Relaxed structures: R-3m RbLuSe2(10-14) on I-42d CuGaS2(110)

3 cells of RbLuSe2(10-14) on 3 of CuGaS2(110), with [3-2-1-1] along [001]; the film is strained by +3.8% and −0.1% in the plane and −0.5% along its normal. The learned potential PET-MAD placed the film on the substrate, for up to three pairs of terminations. DFT then relaxed up to 6 Å on each side of the interface, with the rest of the substrate held and the rest of the film rigid, and the same atoms of each slab alone.

The interface (36 Cu, 36 Ga, 18 Lu, 18 Rb, 72 S and 36 Se atoms), relaxed in r2SCAN+rVV10:
216
Lattice="-8.5019 6.0972 0 -2.3081 -12.1945 0 0 0 53.76" pbc="T T F"
S -5.497 -9.858 7.301
S -7.562 -3.761 7.301
S -1.125 -3.761 7.301
S -9.794 -6.788 7.625
S -3.357 -6.788 7.625
S -5.421 -0.691 7.625
Ga -7.882 -5.724 8.146
Ga -1.444 -5.724 8.146
Ga -3.509 0.373 8.146
Cu -3.677 -8.958 8.155
Cu -5.742 -2.861 8.155
Cu -7.807 3.237 8.155
Cu -8.457 -3.227 9.323
Cu -2.019 -3.227 9.323
Cu -4.084 2.871 9.323
S -2.22 -9.912 9.533
S -6.55 -6.944 9.501
Ga -4.434 -6.103 9.498
S -4.284 -3.814 9.533
S -8.615 -0.847 9.501
S -2.178 -0.847 9.501
Ga -6.498 -0.005 9.498
Ga -0.061 -0.005 9.498
S -6.349 2.283 9.533
S -5.482 -9.907 11.367
Ga -3.322 -9.134 11.377
S -3.326 -6.848 11.384
Cu -7.602 -6.102 11.363
Cu -1.165 -6.102 11.363
S -7.547 -3.81 11.367
S -1.109 -3.81 11.367
Ga -5.386 -3.036 11.377
S -5.39 -0.751 11.384
Cu -3.23 -0.005 11.363
Ga -7.451 3.061 11.377
S -7.455 5.346 11.384
S -2.279 -9.909 13.255
S -6.528 -6.858 13.252
Cu -4.373 -6.097 13.253
S -4.343 -3.812 13.255
Ga -8.624 -3.049 13.253
Ga -2.186 -3.049 13.253
S -8.592 -0.761 13.252
S -2.155 -0.761 13.252
Cu -6.437 0 13.253
Cu 0 0 13.253
S -6.408 2.285 13.255
Ga -4.251 3.049 13.253
S -5.495 -9.907 15.131
Cu -3.34 -9.146 15.129
S -3.311 -6.861 15.127
Ga -7.591 -6.097 15.129
Ga -1.154 -6.097 15.129
S -7.56 -3.809 15.131
S -1.123 -3.809 15.131
Cu -5.405 -3.049 15.129
S -5.376 -0.764 15.127
Ga -3.219 0 15.129
Cu -7.47 3.049 15.129
S -7.44 5.334 15.127
S -2.277 -9.907 17.003
S -6.53 -6.861 17.006
Ga -4.373 -6.097 17.005
S -4.341 -3.809 17.003
Cu -8.624 -3.049 17.005
Cu -2.186 -3.049 17.005
S -8.594 -0.764 17.006
S -2.157 -0.764 17.006
Ga -6.437 0 17.005
Ga 0 0 17.005
S -6.406 2.288 17.003
Cu -4.251 3.049 17.005
Ga -3.34 -9.146 18.881
S -9.746 -6.858 18.882
S -3.309 -6.858 18.882
Cu -7.591 -6.097 18.881
Cu -1.154 -6.097 18.881
S -7.562 -3.812 18.879
S -1.125 -3.812 18.879
Ga -5.405 -3.049 18.881
S -5.374 -0.761 18.882
Cu -3.219 0 18.881
S -3.189 2.285 18.879
Ga -7.47 3.049 18.881
S -2.279 -9.909 20.758
S -6.528 -6.858 20.755
Cu -4.373 -6.097 20.756
S -4.343 -3.812 20.758
Ga -8.624 -3.049 20.756
Ga -2.186 -3.049 20.756
S -8.592 -0.761 20.755
S -2.155 -0.761 20.755
Cu -6.437 0 20.756
Cu 0 0 20.756
S -6.408 2.285 20.758
Ga -4.251 3.049 20.756
S -5.495 -9.907 22.634
Cu -3.34 -9.146 22.632
S -3.311 -6.861 22.63
Ga -7.591 -6.097 22.632
Ga -1.154 -6.097 22.632
S -7.56 -3.809 22.634
S -1.123 -3.809 22.634
Cu -5.405 -3.049 22.632
S -5.376 -0.764 22.63
Ga -3.219 0 22.632
Cu -7.47 3.049 22.632
S -7.44 5.334 22.63
S -2.267 -9.884 24.473
S -6.519 -6.864 24.505
Ga -10.782 -6.076 24.503
Ga -4.352 -6.09 24.529
S -4.306 -3.811 24.499
S -2.103 -0.8 24.473
S -8.615 -0.737 24.543
Ga -6.447 -0.008 24.488
S -6.476 2.281 24.508
Cu -4.335 3.057 24.451
Cu -2.135 -3.098 24.6
Cu -8.595 -3.044 24.586
S -3.193 2.224 26.236
Ga -3.4 -9.089 26.323
S -7.416 -4.029 26.308
S -5.284 -0.8 26.286
Cu -3.117 -0.051 26.332
S -3.329 -6.824 26.437
Ga -5.335 -3.084 26.417
Ga -7.622 3.01 26.368
S -7.436 5.311 26.403
Cu -7.486 -6.367 26.566
S -1.254 -3.77 26.625
Cu -9.653 -0.013 26.55
Ga -8.893 -2.712 27.324
Ga -6.793 -8.936 27.726
Cu -6.666 0.129 27.723
Cu -0.478 0.22 27.677
S -2.231 -9.824 28.115
S -6.461 2.301 28.199
S -4.355 -3.833 28.323
S -8.519 -0.835 28.357
S -2.429 -0.479 28.418
S -6.397 -6.963 28.497
Cu -4.216 -6.166 28.538
Ga -2.328 -2.723 28.513
Rb -7.138 5.045 30.451
Se -2.977 -6.433 30.613
Se -1.847 -2.733 30.877
Rb -8.854 -2.978 30.955
Rb -7.95 0.925 30.956
Se -3.579 -10.37 31.063
Lu -5.095 -8.049 31.233
Lu -4.381 -4.078 31.202
Se -5.617 -1.575 31.249
Lu -3.334 0.095 31.162
Se -4.928 2.379 31.281
Se -6.638 -5.581 31.431
Se -4.191 -4.019 33.932
Se -3.39 0.017 33.92
Se -5.005 -8.036 33.954
Rb -1.858 -6.688 33.959
Rb -2.558 -10.792 34.112
Lu -6.545 -5.641 34.144
Rb -1.013 -2.636 34.082
Lu -5.703 -1.594 34.076
Lu -4.956 2.459 34.107
Se -8.78 -7.345 34.28
Se -8.011 -3.204 34.309
Se -7.224 0.802 34.289
Se -6.444 -5.677 36.908
Se -5.675 -1.613 36.908
Se -4.906 2.452 36.908
Rb -4.096 -8.326 37.124
Lu -8.732 -7.313 37.123
Rb -3.327 -4.262 37.124
Lu -7.963 -3.248 37.123
Rb -2.557 -0.197 37.124
Lu -7.194 0.817 37.123
Se -10.25 -4.881 37.338
Se -9.481 -0.816 37.338
Se -8.711 3.248 37.338
Se -8.677 -7.305 39.942
Se -7.908 -3.24 39.942
Se -7.139 0.825 39.942
Rb -5.559 -5.889 40.158
Lu -10.196 -4.875 40.158
Rb -4.79 -1.824 40.158
Lu -9.426 -0.81 40.158
Rb -4.021 2.241 40.158
Lu -8.657 3.255 40.158
Se -3.212 -8.541 40.372
Se -2.442 -4.476 40.372
Se -1.673 -0.411 40.372
Se -10.136 -4.885 43.022
Se -9.366 -0.82 43.022
Se -8.597 3.245 43.022
Lu -3.13 -8.577 43.218
Rb -7.852 -7.53 43.231
Lu -2.361 -4.512 43.218
Rb -7.082 -3.465 43.231
Lu -1.591 -0.448 43.218
Rb -6.313 0.599 43.231
Se -4.697 -6.155 43.276
Se -3.928 -2.09 43.276
Se -3.159 1.975 43.276
Se -3.234 -8.553 46.036
Lu -4.804 -6.128 45.963
Se -2.465 -4.488 46.036
Lu -4.035 -2.063 45.963
Se -1.695 -0.423 46.036
Lu -3.266 2.002 45.963
Se -6.941 -7.816 46.453
Rb -9.379 -5.118 46.467
Se -6.172 -3.752 46.453
Rb -8.61 -1.053 46.467
Se -5.402 0.313 46.453
Rb -7.84 3.012 46.467

The strained slab of R-3m RbLuSe2(10-14) alone (18 Lu, 18 Rb and 36 Se atoms), relaxed in r2SCAN+rVV10:
72
Lattice="-8.5019 6.0972 0 -2.3081 -12.1945 0 0 0 28.8" pbc="T T F"
Se -3.509 -10.472 6.612
Se -2.74 -6.407 6.612
Rb -8.772 -3.021 6.571
Se -1.971 -2.342 6.613
Rb -8.002 1.044 6.578
Rb -7.233 5.11 6.573
Se -6.409 -5.681 7.026
Se -5.639 -1.616 7.026
Se -4.87 2.449 7.027
Lu -4.869 -8.099 7.105
Lu -4.1 -4.035 7.105
Lu -3.33 0.03 7.105
Rb -2.57 -10.768 9.831
Se -4.967 -8.073 9.776
Rb -1.801 -6.704 9.832
Lu -6.519 -5.656 9.848
Se -4.198 -4.008 9.776
Rb -1.032 -2.639 9.831
Lu -5.749 -1.592 9.848
Se -3.428 0.056 9.776
Lu -4.98 2.473 9.848
Se -8.773 -7.317 10.033
Se -8.003 -3.252 10.033
Se -7.234 0.812 10.033
Se -6.442 -5.687 12.672
Se -5.673 -1.623 12.672
Se -4.903 2.442 12.672
Rb -4.093 -8.336 12.888
Lu -8.73 -7.323 12.888
Rb -3.324 -4.272 12.888
Lu -7.96 -3.258 12.888
Rb -2.555 -0.207 12.888
Lu -7.191 0.807 12.888
Se -10.248 -4.891 13.102
Se -9.478 -0.826 13.102
Se -8.709 3.238 13.102
Se -8.675 -7.315 15.706
Se -7.905 -3.25 15.706
Se -7.136 0.815 15.706
Rb -5.557 -5.899 15.922
Lu -10.193 -4.885 15.922
Rb -4.787 -1.834 15.922
Lu -9.424 -0.82 15.922
Rb -4.018 2.231 15.922
Lu -8.654 3.245 15.922
Se -3.209 -8.551 16.136
Se -2.44 -4.486 16.136
Se -1.67 -0.421 16.136
Se -10.133 -4.895 18.786
Se -9.364 -0.83 18.786
Se -8.594 3.235 18.786
Lu -3.128 -8.587 18.982
Rb -7.849 -7.54 18.995
Se -4.695 -6.165 19.041
Lu -2.358 -4.522 18.982
Rb -7.08 -3.476 18.995
Se -3.925 -2.1 19.041
Lu -1.589 -0.458 18.982
Rb -6.31 0.589 18.995
Se -3.156 1.965 19.041
Lu -4.802 -6.138 21.727
Lu -4.032 -2.073 21.727
Lu -3.263 1.992 21.727
Se -3.231 -8.563 21.8
Se -2.462 -4.498 21.8
Se -1.693 -0.433 21.8
Se -6.939 -7.826 22.217
Rb -9.377 -5.128 22.231
Se -6.169 -3.762 22.217
Rb -8.607 -1.063 22.231
Se -5.4 0.303 22.217
Rb -7.838 3.002 22.231
